Relaxed structures: LaV on amorphous ZrO2

The learned potential PET-MAD made the oxide and the electrode by melting and quenching. DFT then relaxed the atoms toward forces of 0.1 eV/Å.

A periodic stack of oxide and electrode (La24O84V24Zr42), relaxed in r2SCAN:
174
Lattice="10.5 0 0 0 10.5 0 0 0 25.7398" pbc="T T T"
Zr 6.665 8.564 0.026
Zr 3.973 0.105 0.196
Zr 7.973 1.995 0.48
Zr 3.646 3.548 0.532
O 0.202 5.464 0.565
O 5.88 6.659 0.777
O 7.249 0.011 0.853
O 4.881 8.985 1.097
O 1.815 2.88 1.173
O 7.132 3.841 1.246
Zr 9.664 6.951 1.207
O 2.139 10.398 1.177
O 9.715 2.89 1.378
O 2.342 7.574 1.364
O 4.574 1.666 1.52
O 10.231 0.263 1.78
O 7.955 8.243 1.799
Zr 4.144 7.19 1.884
O 4.01 4.965 2.014
Zr 8.415 10.048 2.504
O 7.752 1.698 2.631
Zr 0.78 2.008 2.668
Zr 1.675 9.011 2.708
O 8.749 5.747 2.787
O 10.431 7.928 2.85
Zr 8.224 3.773 3.11
Zr 5.65 1.322 3.222
O 3.659 8.573 3.317
O 6.694 10.139 3.775
O 1.411 0.426 3.93
O 2.381 2.975 3.855
O 10.028 3.004 3.905
O 5.9 3.176 3.87
Zr 3.861 4.519 4.062
O 2.638 5.926 4.444
Zr 9.033 7.25 4.39
O 9.136 9.564 4.441
O 4.239 0.628 4.542
O 1.625 8.55 4.814
O 5.471 5.471 5.007
O 8.071 4.03 5.163
O 10.099 5.765 5.26
Zr 3.71 9.047 5.268
Zr 2.716 1.701 5.434
Zr 0.353 10.001 5.712
Zr 7.347 10.04 5.737
O 7.621 7.754 5.806
O 4.131 3.265 5.883
Zr 10.177 3.719 5.907
Zr 1.327 6.711 5.902
Zr 6.263 3.658 6.028
O 6.775 1.48 6.197
O 0.649 1.743 6.173
Zr 5.684 7.081 6.396
O 5.501 9.267 6.373
O 2.605 10.331 6.627
O 3.472 7.398 6.669
O 1.305 4.628 6.832
O 9.065 10.26 6.866
O 5.747 5.139 7.505
O 9.262 3.522 7.652
La 3.429 4.433 7.936
La 4.984 0.536 8.097
La 9.245 8.131 8.086
La 8.511 1.396 8.514
La 1.511 1.437 8.555
La 2.458 8.405 8.699
La 10.358 5.041 9.193
La 6.398 6.227 9.745
V 7.097 9.872 10.521
V 0.024 0.138 10.671
V 2.708 10.357 10.831
La 5.164 2.179 10.982
V 9.302 8.598 11.029
V 4.928 9.331 11.067
La 1.806 2.707 11.373
V 0.838 7.562 11.413
La 8.219 2.908 11.717
V 8.947 6.387 11.81
La 3.604 5.55 11.909
V 3.04 8.292 12.203
V 6.967 8.252 12.339
V 8.6 0.025 12.601
V 0.843 9.95 12.731
V 5.971 0.146 12.987
V 3.373 0.314 13.05
V 0.052 4.989 13.134
V 10.485 1.959 13.364
V 9.452 8.081 13.483
V 1.274 7.176 13.673
V 4.751 8.543 13.746
La 7.046 5.526 13.896
V 1.305 4.293 14.333
V 7.742 1.289 14.387
La 4.74 3.059 14.366
V 1.468 1.429 14.714
V 2.071 9.222 14.792
V 10.031 10.304 14.801
V 4.219 0.166 15.122
La 7.1 8.984 15.281
La 3.446 6.51 15.489
La 9.373 3.098 16.058
La 10.443 6.917 16.521
La 2.421 3.97 17.232
La 2.105 0.403 17.396
La 9.312 9.885 17.419
La 6.18 1.865 17.574
La 5.086 8.914 17.663
O 0.177 3.412 18.347
La 5.902 5.757 18.322
O 1.431 6.149 18.27
O 7.319 8.355 18.934
O 9.431 6.405 19.034
O 0.563 0.521 19.204
O 3.174 9.173 19.178
O 5.311 3.554 19.273
O 5.478 0.108 19.431
Zr 9.612 1.987 19.511
Zr 2.715 7.091 19.548
O 3.076 2.017 19.629
Zr 0.24 4.977 19.633
O 7.513 1.758 19.753
Zr 7.429 10.141 20.025
O 4.338 6.091 20.336
Zr 3.738 0.248 20.44
Zr 3.544 3.846 20.436
Zr 6.917 3.487 20.547
Zr 8.241 7.178 20.455
O 6.999 5.553 20.565
O 9.247 3.884 20.742
O 1.787 5.349 20.926
Zr 0.167 9.918 20.878
O 1.411 8.193 20.982
O 8.914 8.934 21.273
O 6.431 7.872 21.444
O 9.651 1.13 21.573
O 1.976 0.224 21.741
O 5.206 4.074 21.87
O 4.019 9.132 21.911
O 6.913 0.184 21.957
O 4.47 1.351 22.232
Zr 5.486 6.232 22.229
O 9.092 6.446 22.3
O 7.534 2.76 22.426
O 2.659 3.384 22.353
Zr 8.798 4.442 22.842
Zr 2.235 8.55 22.837
O 3.477 6.685 22.875
Zr 5.784 9.268 22.861
Zr 1.992 5.298 23.117
Zr 8.411 0.809 23.177
Zr 2.49 1.565 23.188
O 0.141 9.598 23.274
Zr 5.509 2.699 23.45
O 0.209 4.315 23.438
O 6.941 5.193 23.404
O 0.977 7.07 23.561
Zr 9.488 7.93 23.72
O 5.814 7.527 23.961
O 7.896 9.289 23.971
O 2.535 10.015 24.39
O 6.88 1.716 24.516
O 1.092 1.803 24.561
O 3.889 1.926 24.748
O 5.392 10.017 24.657
O 8.671 3.829 24.865
O 9.32 0.969 25.008
O 5.186 4.121 24.97
O 2.403 4.459 24.955
O 8.313 6.849 25.264
Zr 0.571 10.405 25.419
Zr 0.326 3.696 25.492
Zr 6.889 5.221 25.484
O 10.279 8.533 25.662

A periodic stack of oxide and electrode (La24O84V24Zr42), relaxed in r2SCAN:
174
Lattice="10.5 0 0 0 10.5 0 0 0 25.1527" pbc="T T T"
O 8.887 4.301 0.039
Zr 3.752 8.365 0.232
O 4.59 10.217 0.172
O 0.711 0.57 0.409
Zr 7.918 2.456 0.352
Zr 1.72 5.625 0.645
O 5.959 1.786 0.742
Zr 1.966 2.197 0.777
O 6.78 8.58 0.786
O 8.536 0.549 0.931
O 4.646 6.526 0.922
O 6.572 4.582 0.963
O 8.262 6.708 0.961
O 2.036 7.562 1.219
Zr 4.906 3.708 1.676
O 9.59 8.87 1.697
O 3.429 1.369 1.907
O 2.652 4.171 1.854
Zr 8.702 5.109 2.078
Zr 5.208 0.28 2.186
O 0.3 5.42 2.167
Zr 10.047 0.407 2.315
O 8.706 2.914 2.251
O 4.223 8.858 2.321
O 0.956 1.975 2.618
Zr 7.743 8.222 2.745
Zr 0.519 7.754 2.932
O 5.626 2.335 2.987
O 6.353 6.771 3.019
Zr 4.281 6.928 3.065
O 1.159 9.812 3.128
O 6.872 10.106 3.189
O 4.697 4.715 3.46
O 9.148 6.836 3.499
O 2.262 6.542 3.624
Zr 2.417 0.869 3.793
Zr 1.656 4.398 3.79
O 7.643 4.634 3.874
O 9.27 0.929 4.248
O 4.319 0.467 4.313
O 2.907 2.849 4.344
Zr 8.517 2.87 4.391
O 10.403 3.768 4.556
Zr 4.959 2.937 4.775
Zr 6.514 6.048 4.999
O 4.612 6.885 5.008
O 7.274 8.15 5.036
Zr 7.516 10.245 5.13
O 6.872 1.889 5.204
Zr 9.359 7.727 5.566
Zr 2.134 7.101 5.741
O 1.924 0.653 5.776
O 2.075 4.993 5.765
O 5.755 4.407 6.096
Zr 10.476 1.04 6.187
O 8.183 6.036 6.348
O 3.183 8.734 6.271
O 9.302 9.707 6.304
O 9.026 2.606 6.552
Zr 3.909 0.081 6.685
O 4.415 2.149 6.68
O 6.095 10.297 6.7
La 10.272 4.715 6.775
O 0.45 7.273 6.979
La 6.733 2.202 7.635
La 3.437 4.201 7.603
V 3.767 7.94 8.064
La 0.165 9.414 8.402
La 7.091 5.487 8.465
V 9.692 2.178 8.624
La 6.452 9.172 8.768
V 0.859 2.641 9.083
V 3.404 9.147 9.358
La 1.341 6.522 9.504
La 3.97 1.335 10.415
La 4.865 5.586 10.585
V 9.706 4.032 10.78
La 7.955 1.126 10.958
La 1.082 0.155 11.327
La 8.675 7.312 11.422
V 8.087 4.327 11.601
La 4.957 8.644 11.862
La 2.002 3.889 12.411
V 1.602 7.165 12.465
La 5.754 2.729 12.558
V 7.974 9.676 13.062
V 10.168 5.342 13.156
V 6.102 5.536 13.586
V 0.098 9.244 13.581
V 3.453 0.897 13.731
V 3.896 6.521 13.684
La 9.546 2.092 13.872
V 2.694 9.01 14.124
V 7.989 5.169 14.166
V 6.994 7.84 14.329
V 5.879 10.381 14.297
V 1.775 0.942 14.524
V 1.568 6.747 14.456
V 9.488 7.287 14.588
V 4.818 8.337 15.129
V 8.354 9.781 15.276
La 3.283 3.815 15.395
V 0.434 9.172 15.531
La 6.695 2.458 16.181
La 10.275 4.705 16.392
La 6.061 5.977 16.694
V 6.405 9.584 16.652
La 3.921 0.362 16.961
La 2.431 7.311 17.241
O 4.658 3.774 17.416
La 10.068 1.003 17.459
La 8.887 7.83 17.902
O 7.889 2.42 18.291
O 1.971 5.167 18.529
O 4.461 6.424 18.511
O 3.266 9.126 18.511
O 9.422 5.452 18.758
O 8.818 10.018 18.822
Zr 3.781 4.489 19.069
Zr 7.063 0.613 19.205
O 0.979 7.635 19.214
Zr 5.164 8.319 19.172
O 0.749 0.132 19.544
Zr 8.643 3.662 19.756
O 2.954 2.586 19.887
O 0.216 3.684 19.94
O 5.154 10.308 19.946
Zr 0.63 5.783 20.028
Zr 2.201 9.181 20.254
O 9.213 1.677 20.414
O 8.881 7.828 20.449
O 7.259 5.043 20.468
Zr 0.958 1.932 20.74
O 6.366 2.187 20.687
Zr 9.622 9.722 20.672
O 4.669 4.915 20.843
Zr 4.323 1.369 20.906
O 3.59 7.963 20.97
O 6.169 7.722 21.134
O 7.666 10.223 21.238
O 2.482 0.447 21.45
Zr 7.921 6.587 21.643
O 0.75 8.677 21.621
O 2.067 5.809 21.672
O 8.472 3.587 22.02
Zr 6.128 3.872 21.993
O 9.911 5.862 21.98
O 10.311 0.562 22.222
Zr 4.25 6.498 22.267
Zr 8.288 1.506 22.393
O 4.297 2.778 22.45
O 1.08 3.16 22.367
O 5.024 0.245 22.597
Zr 6.308 9.21 22.606
O 6.325 5.609 23.105
Zr 1.088 7.21 23.076
Zr 2.801 4.003 23.214
O 6.673 2.493 23.548
Zr 9.989 4.162 23.52
O 7.73 7.774 23.462
Zr 1.2 10.406 23.651
O 7.573 10.435 23.719
O 5.079 7.855 23.78
O 2.408 8.783 23.826
O 9.334 2.165 24.013
O 2.857 6.118 24.01
O 10.313 8.827 24.018
O 2.659 1.314 24.138
Zr 4.791 1.482 24.223
O 0.221 6.022 24.426
O 1.25 3.775 24.78
O 3.93 3.338 24.96
Zr 8.58 9.152 24.997
Zr 6.503 6.558 25.079

A periodic stack of oxide and electrode (La24O84V24Zr42), relaxed in r2SCAN:
174
Lattice="10.5 0 0 0 10.5 0 0 0 25.2216" pbc="T T T"
Zr 7.347 5.982 0.309
Zr 3.716 7.62 0.4
Zr 10.251 4.402 0.467
O 8.974 2.751 0.582
O 4.998 9.222 0.621
Zr 9.07 9.189 0.576
Zr 6.751 2.495 0.768
O 5.39 6.456 0.796
O 1.262 2.803 0.852
O 2.794 0.733 0.981
O 2.037 8.467 1.191
O 0.13 0.135 1.292
O 7.591 7.857 1.443
O 5.584 1 1.492
O 6.654 4.473 1.539
O 1.157 5.246 1.554
O 3.543 4.053 1.847
O 8.859 5.532 1.816
O 10.152 8.019 1.881
O 8.103 10.372 1.877
Zr 6.122 9.731 2.358
Zr 9.556 1.511 2.454
Zr 4.916 5.343 2.527
O 3.502 6.941 2.483
Zr 2.003 10.1 2.455
Zr 1.324 6.928 2.644
O 7.632 2.298 2.812
Zr 1.788 3.393 2.93
O 10.085 3.462 2.967
Zr 8.046 4.222 3.311
Zr 8.728 7.395 3.275
O 3.92 10.084 3.276
O 1.097 1.304 3.418
O 5.851 3.965 3.77
O 5.847 8.228 3.766
O 1.942 8.581 3.887
O 1.991 5.102 3.983
O 3.329 2.579 4.187
O 7.585 6.021 4.216
O 10.452 6.684 4.16
O 6.271 0.236 4.263
O 9.206 0.971 4.39
O 4.539 5.927 4.531
Zr 3.849 7.88 4.488
O 8.536 8.615 4.849
Zr 4.179 0.78 4.947
Zr 7.485 1.688 5.278
Zr 4.479 3.97 5.26
O 8.068 3.668 5.371
Zr 0.402 1.251 5.58
Zr 6.7 9.011 5.69
Zr 1.176 5.455 5.825
O 5.335 2.156 5.936
O 0.723 3.317 5.878
O 4.444 9.394 5.947
O 2.443 0.8 6.12
O 2.657 7.153 6.094
Zr 7.398 5.643 6.323
O 9.643 5.747 6.445
O 0.03 9.893 6.477
O 2.969 4.516 6.609
O 6.008 7.251 6.647
Zr 9.571 7.831 6.706
O 7.077 0.318 6.775
O 5.702 4.577 6.865
La 2.073 9.159 7.363
La 9.583 3.709 7.787
La 2.402 2.643 7.904
La 4.22 6.196 7.891
La 9.049 0.272 8.25
V 7.232 7.822 8.246
La 6.312 2.932 8.418
La 5.427 9.876 8.6
V 9.825 8.166 9.606
V 7.967 6.334 9.844
V 0.752 6.824 9.866
V 5.603 7.423 10.524
V 7.708 8.93 10.727
La 3.945 1.417 10.834
V 3.177 8.341 10.873
V 1.476 9.235 10.868
La 2.713 5.155 11.044
La 7.72 1.774 11.148
La 0.479 2.171 11.183
V 9.356 5.247 11.575
V 9.864 10.113 11.645
La 6.189 4.479 11.96
V 9.736 7.615 12.018
V 5.687 9.336 12.064
V 7.31 7.069 12.431
V 4.659 7.521 12.943
V 0.5 5.489 13.215
V 8.106 9.603 13.259
V 1.769 7.711 13.359
La 2.992 0.065 13.464
V 9.38 3.256 13.759
V 0.118 9.608 13.922
V 9.558 1.428 13.997
La 2.244 3.281 14.149
V 2.912 6.182 14.134
La 6.303 1.497 14.176
V 8.728 5.713 14.213
V 6.802 8.43 14.384
V 9.59 7.705 14.552
La 5.857 5.68 15.128
La 4.435 8.897 16.18
La 1.065 5.511 16.587
La 8.372 9.998 16.644
La 1.14 1.639 16.654
La 4.366 3.413 16.924
La 8.061 3.158 17.006
La 1.183 8.74 16.985
La 8.118 6.987 17.662
O 2.951 2.233 18.539
O 0.394 4.189 18.498
O 8.064 4.863 18.636
O 9.923 8.234 18.561
O 4.07 8.905 18.615
O 6.039 2.997 18.791
O 3.935 5.012 18.994
O 1.874 7.017 18.95
Zr 3.339 0.347 19.141
O 5.921 7.035 19.166
O 7.858 10.474 19.279
O 8.568 2.437 19.428
Zr 2.231 3.89 19.51
Zr 6.032 4.932 19.54
Zr 6.291 9.096 19.637
Zr 9.895 0.787 19.731
Zr 3.796 7.121 19.768
O 5.308 0.424 19.865
Zr 9.519 4.166 20.003
Zr 6.818 1.702 20.228
Zr 0.393 7.707 20.286
O 9.658 6.143 20.424
O 0.48 2.474 20.484
O 2.564 0.155 20.911
O 10.401 9.674 20.875
O 4.817 8.562 21.128
O 7.335 5.162 21.192
O 1.736 4.913 21.322
O 4.536 5.942 21.427
O 7.402 8.62 21.423
O 2.298 7.689 21.459
O 8.468 0.885 21.736
O 6.609 2.61 22.028
O 9.537 4.038 22.168
Zr 3.251 9.42 22.284
Zr 1.172 3.126 22.407
O 9.936 7.639 22.354
Zr 5.775 4.469 22.527
Zr 8.768 5.996 22.455
Zr 9.079 9.519 22.48
Zr 2.877 5.992 22.747
Zr 6.065 8.366 22.958
O 3.832 4.226 23.137
O 5.031 10.188 23.187
Zr 8.293 2.359 23.298
O 6.766 6.417 23.424
O 10.361 1.881 23.476
O 4.078 7.712 23.517
O 2.446 2.11 23.746
O 1.144 4.472 23.98
O 2.521 10.003 24.035
O 7.768 8.872 24.063
O 7.174 3.967 24.184
O 10.189 9.835 24.159
O 7.269 1.208 24.505
O 9.192 5.793 24.487
Zr 1.111 0.823 24.753
O 2.959 5.896 24.843
Zr 4.419 0.613 24.972
O 4.803 2.641 25.024
Zr 2.977 3.768 25.047
